Relaxed structures from a DFT study of gaseous CrO2Br; name: bromodioxochromium

They can include metastable forms and fragments. An ion may have rearranged or come apart. Learned potentials proposed many of the starting structures.

The neutral form of CrO2Br (1 Br, 1 Cr and 2 O atoms, doublet), relaxed in ωB97X-D3(BJ):
4
pbc="F F F"
Cr -0.171 -0.039 -0.068
O -0.525 0.756 -1.351
O -1.27 -0.091 1.023
Br 1.967 -0.626 0.396

The cation of CrO2Br (1 Br, 1 Cr and 2 O atoms, charge +1, singlet), relaxed in ωB97X-D3(BJ):
4
pbc="F F F"
Cr -0.278 -0.275 -0.203
O -0.472 0.925 -1.107
O -1.083 -0.068 1.063
Br 1.834 -0.581 0.247

The anion of CrO2Br (1 Br, 1 Cr and 2 O atoms, charge -1, triplet), relaxed in ωB97X-D3(BJ):
4
pbc="F F F"
Cr -0.217 0.108 -0.027
O -0.461 0.923 -1.382
O -1.26 -0.07 1.175
Br 1.938 -0.961 0.234
